Relaxed crystal structures

ScInO3 (P63cm), relaxed in r2SCAN:
{"group": "P6_3cm", "cell": {"a": 6.049, "c": 11.941}, "sites": [["Sc", "2a", 0, 0, 0], ["Sc", "4b", "1/3", "2/3", 0.0271], ["In", "6c", 0.3327, 0, 0.2639], ["O", "2a", 0, 0, 0.3115], ["O", "4b", "1/3", "2/3", 0.2226], ["O", "6c", 0.2943, 0, 0.0874], ["O", "6c", 0.3841, 0, 0.4362]]}

LaInO3 (P63cm), relaxed in r2SCAN:
{"group": "P6_3cm", "cell": {"a": 6.61, "c": 12.437}, "sites": [["La", "2a", 0, 0, 0], ["La", "4b", "1/3", "2/3", 0.0302], ["In", "6c", 0.3338, 0, 0.2682], ["O", "2a", 0, 0, 0.2886], ["O", "4b", "1/3", "2/3", 0.2525], ["O", "6c", 0.3136, 0, 0.1012], ["O", "6c", 0.3531, 0, 0.4347]]}
